Relaxed point defects in Zr4GaC3 (P63/mmc)

Each is one defect in a periodic cell, named by the atoms that it adds and removes. Nearby atoms may have rearranged, and its site needn't be the most stable one. Unless it was free, the lattice is the bulk crystal's, which may come from another functional.

Rh in place of one Ga atom (C42Ga13RhZr56), relaxed in PBEsol:
112
Lattice="-8.2938 -2.8731 0 6.635 -5.7461 0 0 0 24.6772" pbc="T T T"
C -3.317 -5.746 0.013
C 0.003 -5.743 0.013
C 3.319 -5.745 0.014
C -8.29 -2.873 0.014
C -4.974 -2.873 0.014
C -1.656 -2.871 0.014
C 1.661 -2.872 0.014
Zr -1.657 -6.703 1.304
Zr 1.66 -6.705 1.314
Zr -6.63 -3.834 1.323
Zr -3.313 -3.829 1.315
Zr 0.005 -3.825 1.323
Zr 3.314 -3.829 1.323
Zr -1.658 -0.955 1.314
C 0.011 -7.667 2.758
C -4.976 -4.803 2.784
C -1.656 -4.777 2.757
C 1.647 -4.777 2.781
C 4.968 -4.791 2.756
C -3.315 -1.915 2.768
C 0.018 -1.907 2.783
Zr -1.661 -8.591 3.924
Zr -3.292 -5.756 3.924
Zr -0.019 -5.761 3.923
Zr 3.301 -5.752 3.928
Zr -4.958 -2.884 3.933
Zr -1.653 -2.853 3.931
Zr 1.66 -2.872 3.981
Rh -1.65 -6.69 6.171
Ga 1.531 -6.727 6.17
Ga -0.194 -4.01 6.17
Ga -3.208 -3.933 6.17
Ga 3.573 -3.921 6.17
Ga -6.693 -3.564 6.17
Ga -1.624 -0.82 6.17
Zr -1.661 -8.591 8.416
Zr -3.292 -5.756 8.416
Zr -0.019 -5.761 8.417
Zr 3.301 -5.752 8.412
Zr -4.958 -2.884 8.407
Zr -1.653 -2.853 8.409
Zr 1.66 -2.872 8.359
C 0.011 -7.667 9.583
C -4.976 -4.803 9.556
C -1.656 -4.777 9.583
C 1.647 -4.777 9.559
C 4.968 -4.791 9.584
C -3.315 -1.915 9.573
C 0.018 -1.907 9.557
Zr -1.657 -6.703 11.036
Zr 1.66 -6.705 11.026
Zr -6.63 -3.834 11.017
Zr -3.313 -3.829 11.026
Zr 0.005 -3.825 11.017
Zr 3.314 -3.829 11.017
Zr -1.658 -0.955 11.027
C -3.317 -5.746 12.327
C 0.002 -5.743 12.327
C 3.319 -5.745 12.326
C -8.29 -2.873 12.326
C -4.974 -2.873 12.326
C -1.656 -2.871 12.326
C 1.661 -2.872 12.326
Zr 0.003 -7.66 13.633
Zr -4.974 -4.787 13.632
Zr -1.657 -4.787 13.633
Zr 1.661 -4.787 13.632
Zr 4.978 -4.788 13.633
Zr -3.316 -1.914 13.634
Zr 0.002 -1.914 13.632
C -1.657 -6.703 15.082
C 1.662 -6.703 15.083
C -6.633 -3.83 15.083
C -3.316 -3.829 15.083
C 0.002 -3.829 15.083
C 3.319 -3.83 15.084
C -1.657 -0.957 15.083
Zr -3.315 -5.745 16.243
Zr 0.002 -5.745 16.243
Zr 3.32 -5.745 16.245
Zr -8.291 -2.872 16.243
Zr -4.974 -2.872 16.245
Zr -1.657 -2.872 16.245
Zr 1.661 -2.872 16.244
Ga -0.002 -7.659 18.509
Ga -4.973 -4.787 18.509
Ga -1.656 -4.791 18.509
Ga 1.66 -4.789 18.509
Ga 4.982 -4.785 18.509
Ga -3.315 -1.914 18.509
Ga 0 -1.913 18.509
Zr -3.315 -5.745 20.774
Zr 0.002 -5.745 20.774
Zr 3.32 -5.745 20.772
Zr -8.291 -2.872 20.774
Zr -4.974 -2.872 20.772
Zr -1.657 -2.872 20.772
Zr 1.661 -2.872 20.773
C -1.657 -6.703 21.935
C 1.662 -6.703 21.934
C -6.633 -3.83 21.934
C -3.316 -3.829 21.935
C 0.002 -3.829 21.934
C 3.319 -3.83 21.934
C -1.657 -0.957 21.935
Zr 0.003 -7.66 23.385
Zr -4.974 -4.787 23.386
Zr -1.657 -4.786 23.384
Zr 1.661 -4.787 23.386
Zr 4.978 -4.788 23.385
Zr -3.315 -1.914 23.384
Zr 0.002 -1.914 23.386
